Relaxed structures: I-42d CaGeN2(001) on I-42d ZnGeP2(100)

2 cells of CaGeN2(001) on 1 of ZnGeP2(100), with [100] along [010]; the film is strained by −0.1% and −1.7% in the plane and +1.7% along its normal. The learned potential PET-MAD placed the film on the substrate, for up to three pairs of terminations. DFT then relaxed up to 6 Å on each side of the interface, with the rest of the substrate held and the rest of the film rigid, and the same atoms of each slab alone.

The strained slab of I-42d CaGeN2(001) alone (22 Ca, 22 Ge and 44 N atoms), relaxed in r2SCAN+rVV10:
88
Lattice="5.4322 0 0 0 10.6814 0 0 0 33.6" pbc="T T F"
N 1.944 3.597 7.237
N 1.95 8.912 7.235
Ca 2.724 0.245 7.595
Ca 2.723 5.609 7.595
Ge 0.432 3.077 7.915
Ge 0.436 8.411 7.924
N 4.549 4.155 8.624
N 4.551 9.49 8.626
N 0.882 1.486 8.732
N 0.886 6.83 8.759
Ge 5.387 0.161 9.608
Ca 2.756 2.933 9.577
Ge 5.387 5.496 9.616
Ca 2.759 8.27 9.593
N 3.982 1.055 10.435
N 3.981 6.391 10.44
N 1.254 4.578 10.592
N 1.257 9.926 10.582
Ge 2.662 0.153 11.4
Ca 5.41 2.785 11.418
Ge 2.659 5.491 11.403
Ca 5.414 8.126 11.407
N 1.761 1.467 12.342
N 3.616 4.142 12.267
N 1.76 6.809 12.34
N 3.616 9.48 12.26
Ca 5.413 0.143 13.2
Ge 2.698 2.813 13.198
Ca 5.413 5.484 13.2
Ge 2.698 8.154 13.198
N 4.056 1.9 14.094
N 1.34 3.726 14.096
N 4.056 7.24 14.094
N 1.34 9.067 14.096
Ca 2.698 0.142 14.991
Ge 5.413 2.812 14.992
Ca 2.698 5.482 14.991
Ge 5.413 8.153 14.992
N 0.91 1.477 15.892
N 4.486 4.147 15.894
N 0.91 6.818 15.892
N 4.486 9.488 15.894
Ge 5.414 0.143 16.793
Ca 2.697 2.813 16.796
Ge 5.414 5.484 16.793
Ca 2.697 8.154 16.796
N 4.056 1.056 17.691
N 1.34 4.57 17.689
N 4.056 6.396 17.691
N 1.34 9.911 17.689
Ge 2.697 0.141 18.587
Ca 5.414 2.812 18.586
Ge 2.697 5.482 18.587
Ca 5.414 8.153 18.586
N 1.77 1.477 19.489
N 3.626 4.147 19.487
N 1.77 6.818 19.489
N 3.626 9.488 19.487
Ca 5.413 0.143 20.391
Ge 2.698 2.813 20.389
Ca 5.413 5.484 20.391
Ge 2.698 8.154 20.389
N 1.328 3.733 21.248
N 1.328 9.073 21.248
N 4.048 1.906 21.313
N 4.048 7.246 21.313
Ca 2.681 0.133 22.165
Ge 5.422 2.837 22.179
Ca 2.681 5.474 22.165
Ge 5.422 8.178 22.179
N 4.508 4.207 23.034
N 4.508 9.548 23.034
N 0.907 1.529 23.125
N 0.907 6.87 23.125
Ge 0.005 0.165 23.985
Ca 2.79 2.742 24.026
Ge 0.005 5.506 23.985
Ca 2.79 8.083 24.026
N 1.351 4.622 24.886
N 1.351 9.963 24.886
N 4.074 0.992 24.965
N 4.074 6.333 24.965
Ge 2.961 5.056 25.688
Ge 2.961 10.397 25.688
Ca 0.047 2.798 26.011
Ca 0.047 8.139 26.011
N 3.458 3.554 26.395
N 3.458 8.894 26.395

The interface (22 Ca, 40 Ge, 44 N, 36 P and 18 Zn atoms), relaxed in r2SCAN+rVV10:
160
Lattice="5.4322 0 0 0 10.6814 0 0 0 60.48" pbc="T T F"
Ge 4.986 7.401 7.879
Zn 5.43 2.688 9.25
P 1.627 1.213 9.431
P 3.853 4.242 9.601
P 4.692 8.706 9.735
P 0.865 7.118 9.812
Zn 0.168 0.053 10.908
Ge 2.648 2.666 10.933
Zn 2.79 7.998 11.012
Ge 5.326 5.349 11.073
P 4.062 1.312 12.274
P 1.331 4.012 12.339
P 1.41 9.368 12.388
P 4.026 6.644 12.478
Ge 2.75 0.024 13.713
Zn 5.408 2.644 13.688
Ge 0.008 8.023 13.716
Zn 2.656 5.292 13.765
P 1.381 1.335 15.082
P 4.074 4.005 15.105
P 1.335 6.676 15.082
P 4.074 9.346 15.059
Zn 0 0 16.44
Ge 2.716 2.67 16.44
Ge 0 5.341 16.44
Zn 2.716 8.011 16.44
P 4.051 1.335 17.798
P 1.358 4.005 17.775
P 4.097 6.676 17.798
P 1.358 9.346 17.821
Ge 2.716 0 19.156
Zn 0 2.67 19.156
Zn 2.716 5.341 19.156
Ge 0 8.011 19.156
P 1.381 1.335 20.514
P 4.074 4.005 20.537
P 1.335 6.676 20.514
P 4.074 9.346 20.492
Zn 0 0 21.872
Ge 2.716 2.67 21.872
Ge 0 5.341 21.872
Zn 2.716 8.011 21.872
P 4.051 1.335 23.23
P 1.358 4.005 23.208
P 4.097 6.676 23.23
P 1.358 9.346 23.253
Ge 2.716 0 24.588
Zn 0 2.67 24.588
Zn 2.716 5.341 24.588
Ge 0 8.011 24.588
P 1.381 1.335 25.947
P 1.335 6.676 25.947
P 4.074 9.346 25.924
P 4.074 4.005 25.969
Ge 2.731 2.667 27.315
Ge 5.405 5.362 27.318
Zn 2.712 8.026 27.301
Zn 0.069 10.601 27.274
P 4.096 1.245 28.564
P 1.363 4.047 28.67
P 4.043 6.685 28.681
P 1.383 9.318 28.756
Zn 0.009 2.618 29.916
Ge 2.773 0.017 30.044
Ge 5.365 8.016 30.07
Zn 2.565 5.461 30.158
P 1.897 1.853 31.361
P 4.079 9.375 31.416
P 0.731 6.308 31.6
P 3.908 2.824 31.671
Ge 4.075 5.157 32.072
Zn 4.911 0.659 32.5
N 1.387 1.386 32.896
N 1.212 6.927 33.057
Ge 2.666 6.083 33.896
Ca 5.407 8.694 33.917
Ge 2.848 0.614 34.008
Ca 0.129 3.17 34.084
N 1.799 4.729 34.851
N 3.6 7.33 34.91
N 1.734 10.103 34.955
N 3.627 1.946 35.111
Ca 5.417 6.032 35.749
Ge 2.721 3.404 35.79
Ge 2.652 8.697 35.766
Ca 5.417 0.641 36.058
N 1.285 2.521 36.609
N 4.047 4.335 36.707
N 1.288 7.778 36.651
N 3.998 9.575 36.709
Ca 2.697 0.74 37.474
Ge 5.399 3.404 37.581
Ca 2.693 6.07 37.559
Ge 5.388 8.69 37.578
N 0.892 10.083 38.408
N 4.484 2.041 38.463
N 0.915 4.717 38.485
N 4.473 7.391 38.518
Ge 5.412 0.712 39.379
Ca 2.697 3.382 39.381
Ge 5.412 6.052 39.379
Ca 2.697 8.723 39.381
N 1.338 1.624 40.277
N 4.055 5.139 40.275
N 1.338 6.965 40.277
N 4.055 10.479 40.275
Ge 2.698 0.71 41.173
Ca 5.412 3.381 41.172
Ge 2.698 6.051 41.173
Ca 5.412 8.722 41.172
N 3.624 2.046 42.075
N 1.768 4.716 42.072
N 3.624 7.387 42.075
N 1.768 10.057 42.072
Ca 5.414 0.712 42.976
Ge 2.696 3.382 42.974
Ca 5.414 6.053 42.976
Ge 2.696 8.723 42.974
N 1.339 2.469 43.87
N 4.054 4.295 43.872
N 1.339 7.809 43.87
N 4.054 9.636 43.872
Ca 2.696 0.711 44.767
Ge 5.414 3.381 44.768
Ca 2.696 6.051 44.767
Ge 5.414 8.721 44.768
N 4.484 2.046 45.668
N 0.908 4.716 45.67
N 4.484 7.386 45.668
N 0.908 10.057 45.67
Ge 5.412 0.712 46.569
Ca 2.697 3.382 46.571
Ge 5.412 6.052 46.569
Ca 2.697 8.723 46.571
N 1.35 1.631 47.429
N 1.35 6.972 47.429
N 4.062 5.145 47.493
N 4.062 10.486 47.493
Ca 5.429 3.372 48.346
Ca 5.429 8.713 48.346
Ge 2.689 0.735 48.36
Ge 2.689 6.076 48.36
N 3.603 2.106 49.215
N 3.603 7.446 49.215
N 1.771 4.769 49.306
N 1.771 10.109 49.306
Ca 5.32 0.641 50.207
Ge 2.674 3.404 50.165
Ca 5.32 5.981 50.207
Ge 2.674 8.745 50.165
N 1.327 2.52 51.067
N 4.036 4.231 51.145
N 1.327 7.861 51.067
N 4.036 9.572 51.145
Ge 5.15 2.955 51.869
Ge 5.15 8.296 51.869
Ca 2.631 0.697 52.192
Ca 2.631 6.037 52.192
N 4.653 1.452 52.575
N 4.653 6.793 52.575
